Relaxed crystal structures

AgAlSn2S4 (P21/c), relaxed in r2SCAN+rVV10:
{"group": "P2_1/n", "cell": {"a": 6.151, "b": 15.192, "c": 7.975, "beta": 89.73}, "sites": [["Al", "4e", 0.7198, 0.1732, 0.3753], ["Ag", "4e", 0.7281, 0.1706, 0.876], ["Sn", "4e", 0.1955, 0.0664, 0.1232], ["Sn", "4e", 0.2046, 0.0617, 0.6224], ["S", "4e", 0.6061, 0.0985, 0.1481], ["S", "4e", 0.6137, 0.0973, 0.6038], ["S", "4e", 0.0925, 0.1706, 0.3726], ["S", "4e", 0.1393, 0.1819, 0.8742]]}

AgAlGe2S4 (P21/c), relaxed in r2SCAN+rVV10:
{"group": "P2_1/n", "cell": {"a": 6.003, "b": 14.719, "c": 7.718, "beta": 90.32}, "sites": [["Al", "4e", 0.7287, 0.1711, 0.3718], ["Ag", "4e", 0.7453, 0.1749, 0.8789], ["Ge", "4e", 0.2107, 0.0697, 0.1155], ["Ge", "4e", 0.2302, 0.0612, 0.6152], ["S", "4e", 0.6014, 0.0934, 0.1417], ["S", "4e", 0.6172, 0.0935, 0.606], ["S", "4e", 0.1109, 0.1621, 0.3677], ["S", "4e", 0.1602, 0.178, 0.8698]]}

AgAlGe2Se4 (P21/c), relaxed in r2SCAN+rVV10:
{"group": "P2_1/n", "cell": {"a": 6.274, "b": 15.239, "c": 8.12, "beta": 91.09}, "sites": [["Al", "4e", 0.7307, 0.1715, 0.37], ["Ag", "4e", 0.7458, 0.1737, 0.8877], ["Ge", "4e", 0.204, 0.0692, 0.1074], ["Ge", "4e", 0.2365, 0.0525, 0.6002], ["Se", "4e", 0.6041, 0.0877, 0.1402], ["Se", "4e", 0.6281, 0.0908, 0.6085], ["Se", "4e", 0.117, 0.1623, 0.362], ["Se", "4e", 0.1584, 0.175, 0.8613]]}

Ag3Al2V3O12 (Ia-3d), relaxed in r2SCAN+rVV10:
{"group": "Ia-3d", "cell": {"a": 12.205}, "sites": [["Ag", "24c", 0.125, 0, 0.25], ["Al", "16a", 0, 0, 0], ["V", "24d", 0.375, 0, 0.25], ["O", "96h", 0.9583, 0.0437, 0.1447]]}

AgAlO2 (Pna21), relaxed in r2SCAN+rVV10:
{"group": "Pna2_1", "cell": {"a": 5.353, "b": 6.953, "c": 5.409}, "sites": [["Al", "4a", 0.0664, 0.1245, 0], ["Ag", "4a", 0.0532, 0.6376, 1.0017], ["O", "4a", 0.0318, 0.0676, 0.3142], ["O", "4a", 0.1171, 0.6714, 0.4361]]}

Ag2CuAl2V3O12 (C2/c), relaxed in r2SCAN+rVV10:
{"group": "C2/c", "cell": {"a": 12.421, "b": 12.666, "c": 6.614, "beta": 116.48}, "sites": [["Ag", "4e", 0, 0.2374, 0.25], ["Cu", "4b", 0, 0.5, 0], ["Ag", "4e", 0, -0.0069, 0.25], ["Al", "8f", 0.2746, 0.6628, 0.377], ["V", "4e", 0, 0.714, 0.25], ["V", "8f", 0.2494, 0.8969, 0.1412], ["O", "8f", 0.4388, 0.7047, 0.5164], ["O", "8f", 0.1083, 0.6333, 0.2398], ["O", "8f", 0.2895, 0.6618, 0.1113], ["O", "8f", 0.1032, 0.4155, 0.2379], ["O", "8f", 0.2235, 0.8144, 0.3353], ["O", "8f", 0.3234, 0.5196, 0.4272]]}

Ag2Al2Sn3GeS8 (P21), relaxed in r2SCAN+rVV10:
{"group": "P2_1", "cell": {"a": 6.109, "b": 15.157, "c": 7.893, "beta": 89.82}, "sites": [["Al", "2a", 0.4714, 0.173, 0.118], ["Al", "2a", 0.0298, 0.8267, 0.3682], ["Ag", "2a", 0.4833, 0.173, 0.6267], ["Ag", "2a", 0.0201, 0.829, 0.8685], ["Ge", "2a", 0.9522, 0.0789, 0.8666], ["Sn", "2a", 0.964, 0.0568, 0.3623], ["Sn", "2a", 0.5551, 0.9367, 0.6246], ["Sn", "2a", 0.5476, 0.9405, 0.1198], ["S", "2a", 0.3381, 0.0995, 0.8925], ["S", "2a", 0.371, 0.0984, 0.352], ["S", "2a", 0.8472, 0.1693, 0.1052], ["S", "2a", 0.8942, 0.1812, 0.6302], ["S", "2a", 0.1412, 0.9029, 0.5971], ["S", "2a", 0.133, 0.9067, 0.1416], ["S", "2a", 0.6545, 0.8317, 0.3723], ["S", "2a", 0.6064, 0.8181, 0.873]]}

Ag2PbAl2Sn3S8 (P21), relaxed in r2SCAN+rVV10:
{"group": "P2_1", "cell": {"a": 6.172, "b": 15.25, "c": 8.028, "beta": 89.84}, "sites": [["Al", "2a", 0.4784, 0.173, 0.1248], ["Al", "2a", 0.0294, 0.8246, 0.3695], ["Ag", "2a", 0.4768, 0.1718, 0.6282], ["Ag", "2a", 0.0164, 0.8316, 0.8704], ["Sn", "2a", 0.9471, 0.0684, 0.874], ["Pb", "2a", 0.9601, 0.0572, 0.3716], ["Sn", "2a", 0.5501, 0.9311, 0.626], ["Sn", "2a", 0.5405, 0.9386, 0.1222], ["S", "2a", 0.3585, 0.0989, 0.8994], ["S", "2a", 0.3861, 0.0963, 0.3532], ["S", "2a", 0.8476, 0.1731, 0.1149], ["S", "2a", 0.8888, 0.182, 0.6305], ["S", "2a", 0.1416, 0.8991, 0.5967], ["S", "2a", 0.134, 0.9024, 0.1443], ["S", "2a", 0.6579, 0.8306, 0.3739], ["S", "2a", 0.6069, 0.8174, 0.8726]]}

Ag2PbAl2Sn3S8 (P21/c), relaxed in r2SCAN+rVV10:
{"group": "P2_1/n", "cell": {"a": 29.745, "b": 6.2, "c": 8.087, "beta": 90.92}, "sites": [["Al", "4e", 0.1575, 0.1204, 0.3932], ["Al", "4e", 0.2322, 0.6411, 0.8686], ["Ag", "4e", 0.1531, 0.1358, 0.8841], ["Ag", "4e", 0.2328, 0.6332, 0.3735], ["Sn", "4e", 0.0989, 0.611, 0.1355], ["Sn", "4e", 0.1001, 0.6035, 0.6378], ["Sn", "4e", 0.0358, 0.2048, 0.8815], ["Pb", "4e", 0.0399, 0.1994, 0.3753], ["S", "4e", 0.0218, 0.7607, 0.3657], ["S", "4e", 0.026, 0.783, 0.8854], ["S", "4e", 0.1222, 1.0099, 0.1593], ["S", "4e", 0.1161, 1.0117, 0.6098], ["S", "4e", 0.153, 0.4889, 0.3894], ["S", "4e", 0.1591, 0.545, 0.8872], ["S", "4e", 0.2311, 0.0387, 0.3969], ["S", "4e", 0.2346, 1.0013, 0.853]]}
